Relaxed crystal structures

CaSiP2 (Fdd2), relaxed in r2SCAN:
{"group": "Fdd2", "cell": {"a": 9.624, "b": 8.675, "c": 8.353}, "sites": [["Ca", "8a", 0, 0, 0.03], ["Si", "8a", 0, 0, 0.4686], ["P", "16b", 0.2897, -0.0323, 0.0813]]}

SrSiP2 (P41212), relaxed in r2SCAN:
{"group": "P4_12_12", "cell": {"a": 7.314, "c": 27.49}, "sites": [["Sr", "8b", 0.1235, 0.1426, 0.0708], ["Sr", "8b", 0.1276, 0.3548, 0.683], ["Si", "8b", 0.1177, 0.6275, 0.7925], ["Si", "8b", 0.118, 0.123, 0.7962], ["P", "4a", 0.3672, 0.3672, 0], ["P", "4a", 0.8805, 0.8805, 0], ["P", "8b", 0.0874, 0.8705, 0.8432], ["P", "8b", 0.0931, 0.3797, 0.842], ["P", "8b", 0.117, 0.6306, 0.4943]]}

CaSiP2 (Fdd2), relaxed in r2SCANh:
{"group": "Fdd2", "cell": {"a": 9.62, "b": 8.69, "c": 8.344}, "sites": [["Ca", "8a", 0, 0, 0.03], ["Si", "8a", 0, 0, 0.4698], ["P", "16b", 0.2899, -0.0329, 0.0824]]}

SrGeP2 (P41212), relaxed in r2SCANh:
{"group": "P4_12_12", "cell": {"a": 7.467, "c": 27.604}, "sites": [["Sr", "8b", 0.1233, 0.1492, 0.071], ["Sr", "8b", 0.1283, 0.3503, 0.6848], ["Ge", "8b", 0.1158, 0.6268, 0.793], ["Ge", "8b", 0.1162, 0.1235, 0.7981], ["P", "4a", 0.3636, 0.3636, 0], ["P", "4a", 0.8844, 0.8844, 0], ["P", "8b", 0.07, 0.8684, 0.8458], ["P", "8b", 0.0763, 0.3817, 0.8451], ["P", "8b", 0.1129, 0.634, 0.4923]]}

BaGeP2 (P41212), relaxed in r2SCAN:
{"group": "P4_12_12", "cell": {"a": 7.574, "c": 29.132}, "sites": [["Ba", "8b", 0.1235, 0.1355, 0.0729], ["Ba", "8b", 0.1278, 0.3609, 0.682], ["Ge", "8b", 0.1202, 0.6265, 0.7913], ["Ge", "8b", 0.1203, 0.1233, 0.794], ["P", "4a", 0.3646, 0.3646, 0], ["P", "4a", 0.8839, 0.8839, 0], ["P", "8b", 0.0984, 0.8709, 0.8409], ["P", "8b", 0.1035, 0.3788, 0.8403], ["P", "8b", 0.1143, 0.6337, 0.496]]}

SrSiP2 (P212121), relaxed in r2SCANh:
{"group": "P2_12_12_1", "cell": {"a": 6.665, "b": 6.849, "c": 8.067}, "sites": [["Sr", "4a", 0.0359, 0.2263, 0.1483], ["Si", "4a", 0.0125, 0.2678, 0.6282], ["P", "4a", 0.152, 0.0453, 0.7993], ["P", "4a", 0.2359, 0.5906, 0.9873]]}

BaSiP2 (C2/c), relaxed in r2SCANh:
{"group": "C2/c", "cell": {"a": 6.971, "b": 11.34, "c": 5.66, "beta": 114.47}, "sites": [["Ba", "4e", 0, 0.3646, 0.25], ["Si", "4e", 0, 0.9927, 0.25], ["P", "8f", 0.1884, 0.1115, 0.1095]]}

RaSiP2 (C2/c), relaxed in r2SCANh:
{"group": "C2/c", "cell": {"a": 6.962, "b": 11.777, "c": 5.732, "beta": 114.22}, "sites": [["Ra", "4e", 0, 0.3636, 0.25], ["Si", "4e", 0, 0.9945, 0.25], ["P", "8f", 0.1824, 0.1088, 0.1018]]}
